Relaxed structures: Fm-3m NaI(100) on P-3m1 CaCd2Sb2(10-11)

6 cells of NaI(100) on 3 of CaCd2Sb2(10-11), with [01-1] along [2-1-1-3]; the film is strained by +2.2% and −3.7% in the plane and +0.7% along its normal. The learned potential PET-MAD placed the film on the substrate, for up to three pairs of terminations. DFT then relaxed up to 6 Å on each side of the interface, with the rest of the substrate held and the rest of the film rigid, and the same atoms of each slab alone.

The interface (21 Ca, 42 Cd, 36 I, 36 Na and 42 Sb atoms), relaxed in r2SCAN+rVV10:
177
Lattice="2.3329 8.5888 0 -13.9973 0 0 0 0 56" pbc="T T F"
Cd -9.334 2.027 7.258
Cd -4.668 2.027 7.258
Cd -0.002 2.027 7.258
Sb -11.668 3.577 7.371
Sb -7.002 3.577 7.371
Sb -2.336 3.577 7.371
Ca -9.336 5.715 7.945
Ca -4.671 5.715 7.945
Ca -0.005 5.715 7.945
Sb -11.67 7.912 7.984
Sb -7.005 7.912 7.984
Sb -2.339 7.912 7.984
Cd -11.67 0.673 8.985
Cd -7.004 0.673 8.985
Cd -2.338 0.673 8.985
Cd -11.662 3.91 10.223
Cd -6.996 3.91 10.223
Cd -2.33 3.91 10.223
Sb -9.331 5.421 11.066
Sb -4.666 5.421 11.066
Sb 0 5.421 11.066
Ca -11.665 7.671 11.338
Ca -6.999 7.671 11.338
Ca -2.333 7.671 11.338
Sb -11.664 1.3 11.729
Sb -6.999 1.3 11.729
Sb -2.333 1.3 11.729
Cd -9.332 2.829 12.441
Cd -4.666 2.829 12.441
Cd 0 2.829 12.441
Cd -9.332 5.829 13.894
Cd -4.666 5.829 13.894
Cd 0 5.829 13.894
Sb -11.664 7.358 14.605
Sb -6.999 7.358 14.605
Sb -2.333 7.358 14.605
Ca -11.664 0.985 14.95
Ca -6.999 0.985 14.95
Ca -2.333 0.985 14.95
Sb -9.332 3.201 15.295
Sb -4.666 3.201 15.295
Sb 0 3.201 15.295
Cd -11.664 4.73 16.006
Cd -6.999 4.73 16.006
Cd -2.333 4.73 16.006
Cd -11.664 7.73 17.459
Cd -6.999 7.73 17.459
Cd -2.333 7.73 17.459
Sb -11.664 0.67 18.171
Sb -6.999 0.67 18.171
Sb -2.333 0.67 18.171
Ca -9.332 2.886 18.516
Ca -4.666 2.886 18.516
Ca 0 2.886 18.516
Sb -11.664 5.102 18.86
Sb -6.999 5.102 18.86
Sb -2.333 5.102 18.86
Cd -9.332 6.631 19.572
Cd -4.666 6.631 19.572
Cd 0 6.631 19.572
Cd -11.664 1.042 21.025
Cd -6.999 1.042 21.025
Cd -2.333 1.042 21.025
Sb -9.332 2.571 21.736
Sb -4.666 2.571 21.736
Sb 0 2.571 21.736
Ca -11.664 4.787 22.081
Ca -6.999 4.787 22.081
Ca -2.333 4.787 22.081
Sb -9.332 7.003 22.426
Sb -4.666 7.003 22.426
Sb 0 7.003 22.426
Cd -11.664 8.532 23.137
Cd -6.999 8.532 23.137
Cd -2.333 8.532 23.137
Cd -9.332 2.943 24.591
Cd -4.666 2.943 24.591
Cd 0 2.943 24.591
Sb -6.999 4.49 25.247
Sb -11.673 4.472 25.271
Sb -2.351 4.462 25.272
Ca -9.323 6.709 25.659
Ca -4.673 6.709 25.673
Ca -0.008 6.684 25.68
Sb -9.301 0.337 25.976
Sb -4.653 0.301 25.97
Sb 0.024 0.314 25.97
Cd -2.318 1.83 26.671
Cd -11.639 1.865 26.715
Cd -6.954 1.882 26.666
Cd -11.699 5.13 28.03
Cd -6.987 5.111 28.018
Cd -2.382 5.106 28.018
Sb -9.346 6.514 28.949
Sb -4.711 6.481 29.05
Sb -0.083 6.373 29.079
Ca -4.696 0.044 29.202
Ca -9.296 0.125 29.182
Ca 2.289 8.574 29.153
Sb -2.321 2.146 29.488
Sb -11.611 2.207 29.536
Sb -6.941 2.303 29.485
Cd -9.291 3.806 29.628
Cd 0.015 3.648 29.73
Cd -4.575 3.785 29.831
Na -0.999 5.651 32.542
Na -5.288 6.764 32.512
I -2.566 8.377 32.49
I -9.138 0.921 32.648
I 1.773 7.149 32.553
Na -2.221 1.306 32.732
Na -10.864 4.142 32.742
Na -6.536 2.585 32.769
I -8.058 5.334 32.78
Na -9.514 8.332 32.765
I 0.417 2.836 32.949
I -3.777 4.092 32.865
Na -9.21 1.164 35.929
I -2.247 1.213 35.929
I -6.494 2.593 35.934
I -10.769 4.068 35.928
Na -8.039 5.49 35.943
I -1.061 5.576 35.883
I -5.318 6.919 35.892
Na 1.674 6.958 35.89
I -9.614 8.381 35.937
Na -2.622 8.36 35.929
Na 0.467 2.687 36.046
Na -3.778 4.089 36.023
I -9.223 1.212 39.15
Na -2.224 1.212 39.15
Na -6.501 2.644 39.15
I 0.497 2.644 39.15
Na -10.778 4.075 39.15
I -3.78 4.075 39.15
I -8.057 5.507 39.15
Na -1.058 5.507 39.15
Na -5.335 6.938 39.15
I 1.664 6.938 39.15
Na -9.612 8.37 39.15
I -2.613 8.37 39.15
Na -9.223 1.212 42.361
I -2.224 1.212 42.361
I -6.501 2.644 42.361
Na 0.497 2.644 42.361
I -10.778 4.075 42.361
Na -3.78 4.075 42.361
Na -8.057 5.507 42.361
I -1.058 5.507 42.361
I -5.335 6.938 42.361
Na 1.664 6.938 42.361
I -9.612 8.37 42.361
Na -2.613 8.37 42.361
I -9.22 1.216 45.527
I 0.5 2.648 45.527
I -3.777 4.079 45.527
I -8.054 5.511 45.527
I 1.666 6.942 45.527
I -2.611 8.374 45.527
Na -2.218 1.217 45.599
Na -6.495 2.649 45.599
Na -10.772 4.08 45.599
Na -1.051 5.512 45.599
Na -5.328 6.943 45.599
Na -9.605 8.375 45.599
Na -9.216 1.216 48.634
Na 0.504 2.648 48.634
Na -3.773 4.08 48.634
Na -8.05 5.511 48.634
Na 1.671 6.942 48.634
Na -2.606 8.374 48.634
I -2.217 1.216 48.825
I -6.495 2.647 48.825
I -10.771 4.079 48.825
I -1.051 5.51 48.825
I -5.328 6.942 48.825
I -9.605 8.373 48.825

The strained slab of Fm-3m NaI(100) alone (36 I and 36 Na atoms), relaxed in r2SCAN+rVV10:
72
Lattice="2.3329 8.5888 0 -13.9973 0 0 0 0 30.24" pbc="T T F"
I -9.241 1.214 7.051
I 0.48 2.646 7.051
I -3.797 4.077 7.051
I -8.074 5.508 7.051
I 1.646 6.94 7.051
I -2.631 8.371 7.051
Na -2.242 1.213 7.242
Na -6.519 2.644 7.242
Na -10.796 4.076 7.242
Na -1.075 5.507 7.242
Na -5.352 6.939 7.242
Na -9.629 8.37 7.242
Na -9.242 1.213 10.279
I -2.245 1.215 10.35
I -6.522 2.646 10.35
Na 0.478 2.644 10.279
I -10.799 4.078 10.35
Na -3.799 4.076 10.279
Na -8.076 5.507 10.279
I -1.078 5.509 10.35
I -5.355 6.941 10.35
Na 1.644 6.939 10.279
I -9.632 8.372 10.35
Na -2.633 8.37 10.279
I -9.245 1.211 13.514
Na -2.246 1.211 13.514
Na -6.523 2.643 13.514
I 0.475 2.643 13.514
Na -10.8 4.074 13.514
I -3.802 4.074 13.514
I -8.079 5.506 13.514
Na -1.08 5.506 13.514
Na -5.357 6.937 13.514
I 1.642 6.937 13.514
Na -9.634 8.369 13.514
I -2.635 8.369 13.514
Na -9.245 1.211 16.726
I -2.246 1.211 16.726
I -6.523 2.643 16.726
Na 0.475 2.643 16.726
I -10.8 4.074 16.726
Na -3.802 4.074 16.726
Na -8.079 5.506 16.726
I -1.08 5.506 16.726
I -5.357 6.937 16.726
Na 1.642 6.937 16.726
I -9.634 8.369 16.726
Na -2.635 8.369 16.726
I -9.242 1.215 19.891
I 0.478 2.647 19.891
I -3.799 4.078 19.891
I -8.076 5.51 19.891
I 1.644 6.941 19.891
I -2.633 8.373 19.891
Na -2.24 1.216 19.962
Na -6.517 2.648 19.962
Na -10.794 4.079 19.962
Na -1.073 5.511 19.962
Na -5.35 6.942 19.962
Na -9.627 8.374 19.962
Na -9.238 1.216 22.998
Na 0.482 2.647 22.998
Na -3.795 4.079 22.998
Na -8.072 5.51 22.998
Na 1.649 6.941 22.998
Na -2.628 8.373 22.998
I -2.24 1.215 23.189
I -6.516 2.646 23.189
I -10.793 4.078 23.189
I -1.073 5.509 23.189
I -5.35 6.941 23.189
I -9.627 8.372 23.189
